Relaxed structures: I4/mmm Cs2HgO2(001) on Fm-3m BaTe(100)

5 cells of Cs2HgO2(001) on 4 of BaTe(100), with [120] along [011]; the film is strained by +1.9% and +1.9% in the plane and −1.1% along its normal. The learned potential PET-MAD placed the film on the substrate, for up to three pairs of terminations. DFT then relaxed up to 6 Å on each side of the interface, with the rest of the substrate held and the rest of the film rigid, and the same atoms of each slab alone.

The interface (24 Ba, 30 Cs, 15 Hg, 30 O and 24 Te atoms), relaxed in r2SCAN+rVV10:
123
Lattice="9.9285 0 0 0 9.9285 0 0 0 53.76" pbc="T T F"
Te 0.005 0.005 6.7
Te 4.969 0.005 6.7
Te 0.005 4.969 6.7
Te 4.969 4.969 6.7
Ba 2.488 2.485 6.78
Ba 7.453 2.485 6.78
Ba 2.488 7.449 6.78
Ba 7.453 7.449 6.78
Ba 0.006 0.006 10.181
Ba 4.971 0.006 10.181
Te 2.486 2.489 10.201
Te 7.45 2.489 10.201
Ba 0.006 4.97 10.181
Ba 4.971 4.97 10.181
Te 2.486 7.453 10.201
Te 7.45 7.453 10.201
Te 0 0 13.703
Te 4.964 0 13.703
Ba 2.482 2.482 13.703
Ba 7.446 2.482 13.703
Te 0 4.964 13.703
Te 4.964 4.964 13.703
Ba 2.482 7.446 13.703
Ba 7.446 7.446 13.703
Ba 0 0 17.213
Ba 4.964 0 17.213
Te 2.482 2.482 17.213
Te 7.446 2.482 17.213
Ba 0 4.964 17.213
Ba 4.964 4.964 17.213
Te 2.482 7.446 17.213
Te 7.446 7.446 17.213
Te 4.961 4.959 20.648
Ba 2.439 2.437 20.734
Ba 7.482 2.436 20.737
Te 9.925 4.958 20.701
Ba 2.44 7.48 20.736
Ba 7.483 7.479 20.739
Te 4.961 9.922 20.702
Te 9.925 9.923 20.762
Ba 4.958 4.956 23.962
Ba 9.922 4.952 24.069
Ba 4.961 9.921 24.07
Te 2.502 2.492 24.271
Te 7.421 2.497 24.279
Te 2.496 7.412 24.276
Te 7.418 7.418 24.282
Ba 0.004 9.916 25.019
O 0.023 9.908 27.497
Cs 6.846 1.14 27.826
Cs 1.208 3.092 27.827
Cs 5.012 4.935 27.825
Cs 8.796 6.79 27.821
Cs 3.147 8.728 27.823
O 3.994 1.985 28.336
O 7.955 3.934 28.336
O 2.067 5.945 28.339
O 6.008 7.878 28.339
Hg 0.028 9.903 29.511
Hg 4.008 1.944 30.287
Hg 7.99 3.948 30.288
Hg 2.013 5.923 30.29
Hg 5.985 7.923 30.29
O 0.03 9.897 31.467
O 4.027 1.922 32.255
O 8.005 3.966 32.256
O 1.978 5.898 32.258
O 5.958 7.948 32.258
Cs 6.983 0.963 32.531
Cs 1.026 2.948 32.531
Cs 4.997 4.934 32.531
Cs 8.969 6.92 32.531
Cs 3.012 8.905 32.531
Cs 4.005 1.956 35.017
Cs 7.976 3.942 35.017
Cs 2.019 5.927 35.017
Cs 5.99 7.913 35.017
Cs 0.033 9.899 35.017
O 6.982 0.962 35.395
O 1.025 2.948 35.395
O 4.996 4.933 35.395
O 8.968 6.919 35.395
O 3.011 8.905 35.395
Hg 6.981 0.962 37.377
Hg 1.024 2.947 37.377
Hg 4.995 4.933 37.377
Hg 8.967 6.919 37.377
Hg 3.01 8.905 37.377
O 6.98 0.961 39.359
O 1.023 2.947 39.359
O 4.995 4.933 39.359
O 8.966 6.918 39.359
O 3.009 8.904 39.359
Cs 4.005 1.955 39.737
Cs 7.976 3.941 39.737
Cs 2.019 5.927 39.737
Cs 5.99 7.912 39.737
Cs 0.033 9.898 39.737
Cs 6.983 0.963 42.223
Cs 1.026 2.949 42.223
Cs 4.997 4.934 42.223
Cs 8.969 6.92 42.223
Cs 3.012 8.906 42.223
O 4.003 1.955 42.601
O 7.975 3.941 42.601
O 2.018 5.926 42.601
O 5.989 7.912 42.601
O 0.032 9.898 42.601
Hg 4.004 1.958 44.568
Hg 7.975 3.944 44.568
Hg 2.018 5.929 44.568
Hg 5.989 7.915 44.568
Hg 0.032 9.901 44.568
O 4.005 1.962 46.532
O 7.977 3.947 46.532
O 2.02 5.933 46.532
O 5.991 7.919 46.532
O 0.034 9.905 46.532
Cs 6.984 0.965 47.03
Cs 1.027 2.95 47.03
Cs 4.998 4.936 47.03
Cs 8.97 6.922 47.03
Cs 3.012 8.907 47.03

The strained slab of I4/mmm Cs2HgO2(001) alone (30 Cs, 15 Hg and 30 O atoms), relaxed in r2SCAN+rVV10:
75
Lattice="9.9285 0 0 0 9.9285 0 0 0 33.6" pbc="T T F"
Cs 6.987 0.968 7.225
Cs 1.03 2.953 7.228
Cs 5.001 4.934 7.225
Cs 8.971 6.924 7.226
Cs 3.015 8.907 7.228
O 4.013 1.968 7.651
O 7.981 3.95 7.651
O 2.026 5.937 7.651
O 5.998 7.923 7.651
O 0.04 9.908 7.651
Hg 4.007 1.96 9.616
Hg 7.977 3.944 9.616
Hg 2.02 5.93 9.616
Hg 5.992 7.916 9.615
Hg 0.035 9.902 9.615
O 4.002 1.953 11.582
O 7.973 3.939 11.582
O 2.015 5.924 11.582
O 5.987 7.91 11.581
O 0.03 9.896 11.581
Cs 6.986 0.961 11.965
Cs 1.029 2.947 11.965
Cs 5 4.933 11.965
Cs 8.972 6.918 11.965
Cs 3.014 8.904 11.965
Cs 4.007 1.955 14.451
Cs 7.979 3.94 14.451
Cs 2.022 5.926 14.451
Cs 5.993 7.912 14.451
Cs 0.036 9.897 14.451
O 6.985 0.961 14.829
O 1.028 2.946 14.829
O 4.999 4.932 14.829
O 8.97 6.918 14.829
O 3.013 8.903 14.829
Hg 6.984 0.961 16.811
Hg 1.027 2.946 16.811
Hg 4.998 4.932 16.811
Hg 8.969 6.918 16.811
Hg 3.012 8.903 16.811
O 6.983 0.96 18.793
O 1.026 2.946 18.793
O 4.997 4.931 18.793
O 8.969 6.917 18.793
O 3.012 8.903 18.793
Cs 4.007 1.954 19.17
Cs 7.979 3.94 19.17
Cs 2.022 5.926 19.17
Cs 5.993 7.911 19.17
Cs 0.036 9.897 19.17
Cs 6.986 0.962 21.656
Cs 1.029 2.947 21.656
Cs 5 4.933 21.656
Cs 8.972 6.919 21.656
Cs 3.014 8.905 21.656
O 4.006 1.954 22.035
O 7.978 3.939 22.035
O 2.021 5.925 22.035
O 5.992 7.911 22.035
O 0.035 9.896 22.035
Hg 4.006 1.957 24.001
Hg 7.978 3.943 24.001
Hg 2.021 5.928 24.001
Hg 5.992 7.914 24.001
Hg 0.035 9.9 24.001
O 4.008 1.961 25.965
O 7.979 3.946 25.965
O 2.022 5.932 25.965
O 5.994 7.918 25.965
O 0.037 9.903 25.965
Cs 6.987 0.964 26.463
Cs 1.029 2.949 26.463
Cs 5.001 4.935 26.463
Cs 8.972 6.921 26.463
Cs 3.015 8.906 26.463
